Relaxed crystal structures

YPt2Cd (Fm-3m), relaxed in r2SCAN:
{"group": "Fm-3m", "cell": {"a": 6.743}, "sites": [["Y", "4a", 0, 0, 0], ["Cd", "4b", 0.5, 0.5, 0.5], ["Pt", "8c", 0.25, 0.25, 0.25]]}

LiYPt2 (Fm-3m), relaxed in PBEsol:
{"group": "Fm-3m", "cell": {"a": 6.529}, "sites": [["Y", "4a", 0, 0, 0], ["Li", "4b", 0.5, 0.5, 0.5], ["Pt", "8c", 0.25, 0.25, 0.25]]}

YPt2In (Fm-3m), relaxed in PBEsol:
{"group": "Fm-3m", "cell": {"a": 6.708}, "sites": [["Y", "4a", 0, 0, 0], ["In", "4b", 0.5, 0.5, 0.5], ["Pt", "8c", 0.25, 0.25, 0.25]]}

Y3Mg3Pt4Au2 (P-3m1), relaxed in r2SCAN:
{"group": "P-3m1", "cell": {"a": 4.786, "c": 11.672}, "sites": [["Y", "1a", 0, 0, 0], ["Y", "2d", "1/3", "2/3", 0.3372], ["Mg", "1b", 0, 0, 0.5], ["Mg", "2d", "1/3", "2/3", 0.8369], ["Pt", "2d", "1/3", "2/3", 0.0829], ["Pt", "2d", "1/3", "2/3", 0.5854], ["Au", "2c", 0, 0, 0.2511]]}

YPt2In (P63/mmc), relaxed in PBEsol:
{"group": "P6_3/mmc", "cell": {"a": 4.528, "c": 8.889}, "sites": [["Y", "2c", "1/3", "2/3", 0.25], ["In", "2a", 0, 0, 0], ["Pt", "4f", "1/3", "2/3", 0.5906]]}

Y2Pt4CdIn (P4/mmm), relaxed in r2SCAN:
{"group": "P4/mmm", "cell": {"a": 4.77, "c": 6.764}, "sites": [["Cd", "1a", 0, 0, 0], ["In", "1d", 0.5, 0.5, 0.5], ["Y", "1b", 0, 0, 0.5], ["Y", "1c", 0.5, 0.5, 0], ["Pt", "4i", 0, 0.5, 0.2528]]}

Y3Pd2Pt4In3 (P-3m1), relaxed in PBEsol:
{"group": "P-3m1", "cell": {"a": 4.737, "c": 11.619}, "sites": [["Y", "1a", 0, 0, 0], ["Y", "2d", "1/3", "2/3", 0.3357], ["In", "1b", 0, 0, 0.5], ["In", "2d", "1/3", "2/3", 0.835], ["Pt", "2d", "1/3", "2/3", 0.089], ["Pt", "2d", "1/3", "2/3", 0.5883], ["Pd", "2c", 0, 0, 0.2497]]}

Y3Pd2Pt4In3 (P-3m1), relaxed in r2SCAN:
{"group": "P-3m1", "cell": {"a": 4.768, "c": 11.775}, "sites": [["Y", "1a", 0, 0, 0], ["Y", "2d", "1/3", "2/3", 0.337], ["In", "1b", 0, 0, 0.5], ["In", "2d", "1/3", "2/3", 0.8355], ["Pt", "2d", "1/3", "2/3", 0.0945], ["Pt", "2d", "1/3", "2/3", 0.5891], ["Pd", "2c", 0, 0, 0.2489]]}

Y3Pd2Pt4In3 (C2/m), relaxed in PBEsol:
{"group": "C2/m", "cell": {"a": 8.576, "b": 4.631, "c": 11.462, "beta": 90.76}, "sites": [["Y", "2a", 0, 0, 0], ["Y", "4i", 0.3043, 0, 0.3401], ["Pd", "4i", 0.0237, 0, 0.7504], ["Pt", "4i", 0.326, 0, 0.0865], ["Pt", "4i", 0.3812, 0, 0.5979], ["In", "2c", 0, 0, 0.5], ["In", "4i", 0.3457, 0, 0.8365]]}

Y3Pd2Pt4In3 (I4/mmm), relaxed in r2SCAN:
{"group": "I4/mmm", "cell": {"a": 4.795, "c": 20.142}, "sites": [["Y", "2a", 0, 0, 0], ["Y", "4e", 0, 0, 0.3347], ["In", "2b", 0, 0, 0.5], ["In", "4e", 0, 0, 0.167], ["Pt", "8g", 0, 0.5, 0.084], ["Pd", "4d", 0, 0.5, 0.25]]}
